Relaxed structures: I-42d CuInSe2(110) on I-42d MgGeAs2(110)

1 cell of CuInSe2(110) on 1 of MgGeAs2(110), with [1-11] along [1-11]; the film is strained by +2.7% and −4.7% in the plane and +1.8% along its normal. The learned potential PET-MAD placed the film on the substrate, for up to three pairs of terminations. DFT then relaxed up to 6 Å on each side of the interface, with the rest of the substrate held and the rest of the film rigid, and the same atoms of each slab alone.

The interface (22 As, 11 Cu, 11 Ge, 11 In, 11 Mg and 22 Se atoms), relaxed in r2SCAN+rVV10:
88
Lattice="6.9503 0 0 -1.8666 6.695 0 0 0 57.6" pbc="T T F"
As 2.468 0.635 6.514
As 5.219 4.189 6.885
Mg 2.816 3.087 7.289
Ge -1.378 6.536 7.38
Mg 3.424 0.009 8.911
As 5.889 0.876 8.892
Ge -0.911 3.312 9.006
As 1.388 4.115 9.174
As 4.881 4.086 11.026
Mg 5.074 6.686 11.143
As 2.451 0.913 11.21
Ge 2.564 3.351 11.153
As 1.503 4.267 13.137
Ge 3.475 0 13.241
Mg -0.933 3.348 13.241
As 5.785 0.754 13.345
As 2.31 0.754 15.238
Ge 0 0 15.342
Mg 2.542 3.348 15.342
As 4.978 4.267 15.446
As 5.911 0.92 17.34
Mg 3.475 0 17.444
Ge -0.933 3.348 17.444
As 1.377 4.102 17.548
As 4.852 4.102 19.442
Mg 0 0 19.545
Ge 2.542 3.348 19.545
As 2.436 0.92 19.649
As 1.503 4.267 21.543
Ge 3.475 0 21.647
Mg -0.933 3.348 21.647
As 5.785 0.754 21.751
As 2.297 0.77 23.617
Ge 5.084 6.691 23.742
Mg 2.539 3.365 23.774
As 4.991 4.263 23.885
As 5.892 0.923 25.72
Mg 1.62 6.671 25.766
Ge 6.011 3.348 25.909
As 1.381 4.097 26.013
As 2.403 0.86 27.911
Ge 2.61 3.239 27.93
Mg 5.081 6.655 27.88
As 4.931 4.044 27.995
Cu -0.82 3.287 29.871
Se 1.521 3.958 30.032
In 1.664 6.609 30.004
Se 5.975 0.847 30.088
Se 4.988 3.922 31.94
Cu 2.668 3.185 32.011
In -1.703 6.496 32.176
Se 2.573 0.774 32.268
Se 1.654 4.091 34.02
In -0.794 3.168 34.156
Cu 1.746 6.483 34.191
Se 5.885 0.573 34.326
Se 2.431 0.564 36.127
In 2.683 3.165 36.245
Cu -1.731 6.512 36.247
Se 5.123 4.103 36.366
Se 6.055 0.758 38.209
Cu -0.796 3.167 38.333
In 1.749 6.512 38.33
Se 1.499 3.91 38.449
Se 4.973 3.911 40.293
Cu 2.678 3.165 40.414
In -1.725 6.513 40.412
Se 2.581 0.756 40.533
Se 1.646 4.106 42.376
In -0.793 3.164 42.496
Cu 1.746 6.515 42.5
Se 5.908 0.563 42.615
Se 2.431 0.564 44.46
In 2.683 3.165 44.579
Cu -1.731 6.512 44.581
Se 5.123 4.103 44.7
Se 6.068 0.75 46.535
Cu -0.791 3.162 46.666
In 1.76 6.538 46.657
Se 1.5 3.935 46.795
Se 4.892 3.869 48.592
In -1.711 6.431 48.723
Se 2.543 0.812 48.814
Cu 2.469 3.305 48.936
Cu 2.086 6.219 50.195
In -0.288 2.972 50.251
Se 6.009 0.549 50.92
Se 1.806 4.078 51.087

The strained slab of I-42d CuInSe2(110) alone (11 Cu, 11 In and 22 Se atoms), relaxed in r2SCAN+rVV10:
44
Lattice="6.9503 0 0 -1.8666 6.695 0 0 0 34.56" pbc="T T F"
Se 1.531 3.759 6.608
Se 6.069 0.673 6.768
In 2.043 6.078 7.427
Cu -0.454 2.92 7.481
Cu 2.481 3.32 8.741
Se 4.895 3.929 8.884
In -1.659 6.523 8.963
Se 2.592 0.846 9.105
Se 1.615 4.095 10.891
In -0.822 3.145 11.04
Cu 1.739 6.512 11.034
Se 5.907 0.548 11.153
Se 2.415 0.562 12.992
In 2.668 3.164 13.111
Cu -1.746 6.511 13.112
Se 5.108 4.102 13.232
Se 6.039 0.756 15.074
Cu -0.811 3.165 15.198
In 1.734 6.51 15.195
Se 1.484 3.909 15.314
Se 4.957 3.909 17.159
Cu 2.662 3.163 17.279
In -1.741 6.511 17.277
Se 2.566 0.754 17.398
Se 1.631 4.104 19.241
In -0.808 3.163 19.361
Cu 1.731 6.513 19.365
Se 5.892 0.561 19.48
Se 2.415 0.562 21.325
In 2.668 3.164 21.444
Cu -1.746 6.511 21.446
Se 5.108 4.102 21.565
Se 6.052 0.748 23.4
Cu -0.806 3.161 23.531
In 1.744 6.536 23.522
Se 1.485 3.933 23.66
Se 4.876 3.867 25.457
In -1.726 6.429 25.588
Se 2.527 0.811 25.679
Cu 2.454 3.304 25.801
In -0.303 2.971 27.116
Cu 2.07 6.217 27.06
Se 5.994 0.548 27.785
Se 1.79 4.076 27.952
